Relaxed structures: P-4m2 InGaP2(112) [zincblende (110)] on Fd-3m La2Zr2O7(110)

2 cells of InGaP2(112) on 1 of La2Zr2O7(110), with [11-1] along [1-10]; the film is strained by −4.3% and −4.9% in the plane and +3.5% along its normal. The learned potential PET-MAD placed the film on the substrate, for up to three pairs of terminations. DFT then relaxed up to 6 Å on each side of the interface, with the rest of the substrate held and the rest of the film rigid, and the same atoms of each slab alone.

The strained slab of P-4m2 InGaP2(112) [zincblende (110)] alone (22 Ga, 22 In and 44 P atoms), relaxed in r2SCAN+rVV10:
88
Lattice="7.6252 0 0 0 10.7837 0 0 0 34.56" pbc="T T F"
P 3.992 0.592 6.53
P 3.992 5.984 6.53
P 7.609 0.331 6.753
P 7.608 5.722 6.753
In 1.938 1.743 7.249
In 1.938 7.134 7.249
Ga 5.84 1.654 7.343
Ga 5.84 7.045 7.343
In 3.882 4.839 8.823
In 3.882 10.231 8.823
P 5.866 3.353 8.912
Ga 0.083 4.769 8.929
P 5.866 8.745 8.912
Ga 0.083 10.161 8.929
P 1.913 3.36 9.125
P 1.913 8.751 9.125
P 0.118 0.652 10.939
P 0.118 6.044 10.939
P 3.795 0.602 11.105
Ga 1.975 2.034 11.082
In 5.749 2.107 11.086
P 3.795 5.994 11.106
Ga 1.975 7.426 11.082
In 5.75 7.499 11.085
P 2.01 3.347 13.027
P 2.01 8.739 13.027
In 0.038 4.817 13.134
Ga 3.842 4.753 13.125
Ga 3.842 10.145 13.125
In 0.038 10.209 13.134
P 5.681 3.359 13.232
P 5.681 8.751 13.232
P 3.892 0.651 15.103
P 3.892 6.043 15.103
In 1.919 2.122 15.209
Ga 5.723 2.057 15.2
Ga 5.723 7.449 15.2
In 1.919 7.513 15.209
P 7.562 0.663 15.307
P 7.562 6.055 15.307
P 5.773 3.347 17.178
P 5.773 8.739 17.178
In 3.801 4.817 17.285
Ga 7.605 4.753 17.276
Ga 7.605 10.145 17.276
In 3.801 10.209 17.285
P 1.818 3.359 17.382
P 1.818 8.751 17.382
P 0.029 0.651 19.253
P 0.029 6.043 19.253
Ga 1.861 2.057 19.351
In 5.682 2.122 19.36
Ga 1.861 7.449 19.351
In 5.682 7.513 19.36
P 3.7 0.663 19.458
P 3.7 6.055 19.458
P 1.91 3.347 21.329
P 1.91 8.739 21.329
Ga 3.742 4.753 21.427
In 7.563 4.817 21.436
Ga 3.742 10.145 21.427
In 7.563 10.209 21.436
P 5.581 3.359 21.533
P 5.581 8.751 21.533
P 3.787 0.605 23.438
P 3.787 5.997 23.438
Ga 5.615 2.027 23.466
In 1.839 2.117 23.481
Ga 5.615 7.419 23.466
In 1.839 7.509 23.481
P 7.477 0.657 23.62
P 7.477 6.049 23.62
P 5.675 3.365 25.41
P 5.675 8.757 25.41
Ga 7.509 4.758 25.621
Ga 7.509 10.15 25.621
P 1.72 3.345 25.655
In 3.702 4.831 25.715
P 1.72 8.736 25.655
In 3.702 10.223 25.715
Ga 1.746 1.65 27.229
Ga 1.746 7.042 27.229
In 5.637 1.757 27.275
In 5.637 7.149 27.275
P 7.583 0.346 27.794
P 7.583 5.738 27.794
P 3.602 0.59 28.014
P 3.602 5.982 28.014
